Relaxed structures: Fm-3m Au(100) on I4/mmm Bi2O2Te(112)

10 cells of Au(100) on 2 of Bi2O2Te(112), with [011] along [1-10]; the film is strained by −3.2% and −4.5% in the plane and +5.8% along its normal. The learned potential PET-MAD placed the film on the substrate, for up to three pairs of terminations. DFT then relaxed up to 6 Å on each side of the interface, with the rest of the substrate held and the rest of the film rigid, and the same atoms of each slab alone.

The interface (Au60Bi36O36Te18), relaxed in r2SCAN+rVV10:
150
Lattice="5.6281 0 0 0 13.8877 0 0 0 48" pbc="T T F"
Bi 2.813 0.49 6.653
Bi 2.813 7.434 6.653
Te 5.622 2.127 6.91
Te 5.622 9.071 6.91
O 1.483 5.734 7.087
O 4.141 5.734 7.087
O 1.483 12.678 7.087
O 4.141 12.678 7.087
Bi 2.811 4.105 7.784
Bi 2.811 11.049 7.784
Bi 5.626 6.269 8.616
Bi 5.626 13.213 8.616
Te 2.813 1.046 9.538
O 4.198 4.499 9.549
Te 2.813 7.99 9.538
O 4.198 11.443 9.549
O 1.426 4.499 9.551
O 1.426 11.443 9.551
Bi -0.001 2.866 10.277
Bi -0.001 9.81 10.277
Bi 2.814 5.064 11.323
Bi 2.814 12.008 11.323
O 1.407 3.371 12.111
O 4.221 3.371 12.111
Te 0 6.842 12.111
O 1.407 10.314 12.111
O 4.221 10.314 12.111
Te 0 13.786 12.111
Bi 2.814 1.677 12.9
Bi 2.814 8.621 12.9
Bi 0 3.924 13.896
Bi 0 10.868 13.896
O 1.407 2.23 14.684
O 4.221 2.23 14.684
Te 2.814 5.702 14.684
O 1.407 9.174 14.684
O 4.221 9.174 14.684
Te 2.814 12.646 14.684
Bi 0 0.536 15.472
Bi 0 7.48 15.472
Bi 2.814 2.784 16.468
Bi 2.814 9.727 16.468
O 1.407 1.09 17.257
O 4.221 1.09 17.257
Te 0 4.562 17.257
O 1.407 8.034 17.257
O 4.221 8.034 17.257
Te 0 11.505 17.257
Bi 2.814 6.34 18.045
Bi 2.814 13.284 18.045
Bi 0 1.643 19.041
Bi 0 8.587 19.041
Te 2.814 3.421 19.829
O 1.407 6.893 19.829
O 4.221 6.893 19.829
Te 2.814 10.365 19.829
O 1.407 13.837 19.829
O 4.221 13.837 19.829
Bi 0 5.199 20.618
Bi 0 12.143 20.618
Bi 2.814 0.503 21.614
Bi 2.814 7.447 21.614
Te 0 2.281 22.402
O 1.407 5.753 22.402
O 4.221 5.753 22.402
Te 0 9.225 22.402
O 1.407 12.697 22.402
O 4.221 12.697 22.402
Bi 2.814 4.05 23.232
Bi 2.814 11.017 23.233
Bi 0 6.321 24.12
Bi 0 13.308 24.127
Te 2.814 1.066 24.91
Te 2.814 8.041 24.928
O 1.409 4.65 24.977
O 4.22 4.649 24.976
O 1.409 11.597 25.005
O 4.219 11.597 25.005
Bi 0 9.97 25.837
Bi 0 2.965 25.861
Bi 2.814 5.078 26.767
Bi 2.814 12.046 26.801
O 1.467 3.475 27.396
O 4.16 3.475 27.396
O 1.463 10.406 27.445
O 4.166 10.406 27.445
Te 0 13.88 27.937
Bi 2.815 8.769 28.034
Bi 2.814 1.848 28.122
Te 0.001 6.769 28.271
Au 1.431 5.414 30.378
Au 4.195 5.414 30.377
Au 1.408 10.971 30.439
Au 4.224 10.97 30.439
Au 1.426 13.718 30.374
Au 4.198 13.717 30.373
Au 1.389 2.668 30.522
Au 4.227 2.668 30.524
Au 1.394 8.23 30.549
Au 4.226 8.229 30.551
Au 2.808 1.256 32.62
Au 5.623 1.256 32.625
Au 2.809 4.095 32.614
Au 5.623 4.057 32.623
Au 2.813 12.402 32.566
Au 5.627 12.387 32.604
Au 2.81 6.829 32.654
Au 5.625 6.815 32.67
Au 2.812 9.617 32.665
Au 5.626 9.619 32.671
Au 1.409 2.664 34.779
Au 4.208 2.664 34.779
Au 1.401 5.436 34.807
Au 4.218 5.436 34.807
Au 1.405 8.224 34.816
Au 4.215 8.224 34.816
Au 1.411 11.014 34.788
Au 4.211 11.014 34.788
Au 1.401 13.778 34.791
Au 4.218 13.778 34.791
Au 2.809 1.278 36.959
Au 5.623 1.278 36.959
Au 2.809 4.056 36.959
Au 5.623 4.056 36.959
Au 2.809 6.833 36.959
Au 5.623 6.833 36.959
Au 2.809 9.611 36.959
Au 5.623 9.611 36.959
Au 2.809 12.388 36.959
Au 5.623 12.388 36.959
Au 1.399 2.659 39.148
Au 4.213 2.659 39.148
Au 1.399 5.437 39.148
Au 4.213 5.437 39.148
Au 1.399 8.214 39.148
Au 4.213 8.214 39.148
Au 1.399 10.992 39.148
Au 4.213 10.992 39.148
Au 1.399 13.769 39.148
Au 4.213 13.769 39.148
Au 2.808 1.272 41.34
Au 5.622 1.272 41.34
Au 2.808 4.049 41.34
Au 5.622 4.049 41.34
Au 2.808 6.827 41.34
Au 5.622 6.827 41.34
Au 2.808 9.604 41.34
Au 5.622 9.604 41.34
Au 2.808 12.382 41.34
Au 5.622 12.382 41.34

The strained slab of Fm-3m Au(100) alone (Au60), relaxed in r2SCAN+rVV10:
60
Lattice="5.6281 0 0 0 13.8877 0 0 0 24" pbc="T T F"
Au 1.403 2.654 6.585
Au 4.217 2.653 6.585
Au 1.409 5.431 6.586
Au 4.223 5.431 6.586
Au 1.407 8.209 6.586
Au 4.221 8.209 6.586
Au 1.41 10.986 6.585
Au 4.224 10.986 6.585
Au 1.407 13.764 6.586
Au 4.221 13.764 6.586
Au 2.809 1.267 8.746
Au 5.624 1.267 8.747
Au 2.81 4.045 8.747
Au 5.624 4.044 8.746
Au 2.812 6.822 8.746
Au 5.626 6.822 8.747
Au 2.812 9.6 8.747
Au 5.626 9.6 8.746
Au 2.813 12.377 8.745
Au 5.627 12.377 8.747
Au 1.4 2.661 10.917
Au 4.215 2.66 10.917
Au 1.402 5.438 10.917
Au 4.216 5.438 10.917
Au 1.401 8.216 10.917
Au 4.216 8.216 10.917
Au 1.402 10.993 10.917
Au 4.216 10.993 10.917
Au 1.402 13.771 10.917
Au 4.215 13.771 10.917
Au 2.807 1.274 13.083
Au 5.621 1.274 13.083
Au 2.807 4.051 13.083
Au 5.621 4.051 13.083
Au 2.807 6.829 13.083
Au 5.621 6.829 13.083
Au 2.807 9.607 13.083
Au 5.621 9.607 13.083
Au 2.807 12.384 13.083
Au 5.621 12.384 13.083
Au 1.397 2.655 15.272
Au 4.211 2.655 15.272
Au 1.397 5.433 15.272
Au 4.211 5.433 15.272
Au 1.397 8.21 15.272
Au 4.211 8.21 15.272
Au 1.397 10.988 15.272
Au 4.211 10.988 15.272
Au 1.397 13.765 15.272
Au 4.211 13.765 15.272
Au 2.806 1.268 17.464
Au 5.62 1.268 17.464
Au 2.806 4.045 17.464
Au 5.62 4.045 17.464
Au 2.806 6.823 17.464
Au 5.62 6.823 17.464
Au 2.806 9.6 17.464
Au 5.62 9.6 17.464
Au 2.806 12.378 17.464
Au 5.62 12.378 17.464
